Relaxed structures from a DFT study of the fcc Ir(111) / 6.9 S atoms per nm² / fcc Ir(111) junction

They can include metastable forms and reference structures, such as a clean host or a free molecule. Learned potentials proposed many of the starting structures, and made any amorphous part.

One of the parted halves (Ir49S2), relaxed in r2SCAN with the first 18 atoms held:
51
Lattice="8.1564 0 0 -4.0782 7.0637 0 0 0 36" pbc="T T F"
Ir 1.357 0.784 26.512
Ir 4.076 0.784 26.512
Ir 6.795 0.784 26.512
Ir -0.002 3.138 26.512
Ir 2.716 3.138 26.512
Ir 5.435 3.138 26.512
Ir -1.362 5.493 26.512
Ir 1.357 5.493 26.512
Ir 4.076 5.493 26.512
Ir -0.002 1.569 28.732
Ir 2.716 1.569 28.732
Ir 5.435 1.569 28.732
Ir -1.362 3.923 28.732
Ir 1.357 3.923 28.732
Ir 4.076 3.923 28.732
Ir -2.721 6.278 28.732
Ir -0.002 6.278 28.732
Ir 2.716 6.278 28.732
S -0.003 1.735 16.096
S 4.072 4.909 17.502
Ir -0.004 0.071 17.681
Ir 1.478 2.234 17.775
Ir 6.673 2.234 17.776
Ir 4.073 2.665 17.784
Ir 1.403 0.741 19.847
Ir 6.744 0.741 19.848
Ir 4.074 0.797 19.844
Ir -0.007 3.199 19.845
Ir 4.075 5.444 19.813
Ir 2.673 3.157 19.918
Ir 5.471 3.154 19.918
Ir -1.328 5.512 19.936
Ir 1.319 5.512 19.936
Ir -0.003 1.554 22.071
Ir 2.715 1.56 22.08
Ir 5.434 1.559 22.079
Ir -1.358 3.92 22.084
Ir 1.351 3.919 22.084
Ir 4.074 3.933 22.118
Ir -2.734 6.278 22.073
Ir -0.004 6.28 22.098
Ir 2.728 6.28 22.073
Ir 1.357 2.352 24.29
Ir 4.075 2.362 24.32
Ir 6.794 2.352 24.288
Ir -0.004 4.709 24.34
Ir 2.712 4.7 24.328
Ir 5.441 4.699 24.33
Ir 4.075 7.049 24.294
Ir -1.357 7.063 24.296
Ir 1.351 7.061 24.297

One of the parted halves (Ir49S2), relaxed in r2SCAN with the first 18 atoms held:
51
Lattice="8.1564 0 0 -4.0782 7.0637 0 0 0 36" pbc="T T F"
Ir 0 1.57 6.5
Ir 2.719 1.57 6.5
Ir 5.438 1.57 6.5
Ir -1.359 3.924 6.5
Ir 1.359 3.924 6.5
Ir 4.078 3.924 6.5
Ir -2.719 6.279 6.5
Ir 0 6.279 6.5
Ir 2.719 6.279 6.5
Ir 1.359 0.785 8.72
Ir 4.078 0.785 8.72
Ir 6.797 0.785 8.72
Ir 0 3.139 8.72
Ir 2.719 3.139 8.72
Ir 5.438 3.139 8.72
Ir -1.359 5.494 8.72
Ir 1.359 5.494 8.72
Ir 4.078 5.494 8.72
Ir 2.723 0.003 10.938
Ir 1.362 2.36 10.941
Ir 4.079 2.356 10.894
Ir 6.793 2.358 10.939
Ir 0.004 4.715 10.934
Ir 2.719 4.706 10.897
Ir 5.43 4.707 10.909
Ir 1.364 7.057 10.912
Ir 4.075 7.056 10.945
Ir 5.431 1.555 13.118
Ir -1.359 3.931 13.145
Ir 4.079 3.916 13.117
Ir -0.022 1.57 13.15
Ir 2.699 1.575 13.154
Ir 1.343 3.913 13.16
Ir -2.729 6.284 13.16
Ir -0.024 6.266 13.156
Ir 2.717 6.28 13.157
Ir 1.407 0.826 15.343
Ir 4.076 0.774 15.298
Ir 5.465 3.109 15.27
Ir 1.333 5.503 15.314
Ir 4.045 5.471 15.337
Ir 6.718 0.709 15.411
Ir 0.019 3.246 15.42
Ir 2.752 3.158 15.38
Ir -1.378 5.551 15.468
Ir 0.1 0.054 17.431
Ir 6.801 2.306 17.39
Ir 1.256 2.328 17.493
Ir 4.513 3.866 17.51
S -2.233 5.632 17.716
S 2.834 3.125 18.741

One of the parted halves (Ir45S2), relaxed in r2SCAN with the first 18 atoms held:
47
Lattice="8.1564 0 0 -4.0782 7.0637 0 0 0 36" pbc="T T F"
Ir 1.357 0.784 26.512
Ir 4.076 0.784 26.512
Ir 6.795 0.784 26.512
Ir -0.002 3.138 26.512
Ir 2.716 3.138 26.512
Ir 5.435 3.138 26.512
Ir -1.362 5.493 26.512
Ir 1.357 5.493 26.512
Ir 4.076 5.493 26.512
Ir -0.002 1.569 28.732
Ir 2.716 1.569 28.732
Ir 5.435 1.569 28.732
Ir -1.362 3.923 28.732
Ir 1.357 3.923 28.732
Ir 4.076 3.923 28.732
Ir -2.721 6.278 28.732
Ir -0.002 6.278 28.732
Ir 2.716 6.278 28.732
S -1.369 3.935 18.202
S 2.711 4.717 18.203
Ir -0.007 3.101 19.845
Ir 5.427 3.099 19.845
Ir -1.366 5.538 19.845
Ir 1.36 0.788 19.933
Ir 4.061 0.786 19.932
Ir 6.789 0.8 19.943
Ir 2.711 3.113 19.852
Ir 1.354 5.535 19.866
Ir 4.068 5.534 19.867
Ir 0 1.572 22.09
Ir 2.712 1.571 22.102
Ir 5.426 1.574 22.091
Ir -1.365 3.925 22.119
Ir 1.348 3.922 22.079
Ir 4.079 3.919 22.079
Ir -2.717 6.272 22.082
Ir -0.013 6.269 22.082
Ir 2.712 6.272 22.101
Ir 4.072 2.348 24.298
Ir 6.793 2.345 24.305
Ir 1.358 2.35 24.299
Ir -0.002 4.711 24.295
Ir 2.714 4.71 24.305
Ir 5.431 4.71 24.295
Ir 1.355 7.058 24.313
Ir 4.073 7.057 24.312
Ir -1.364 7.062 24.352
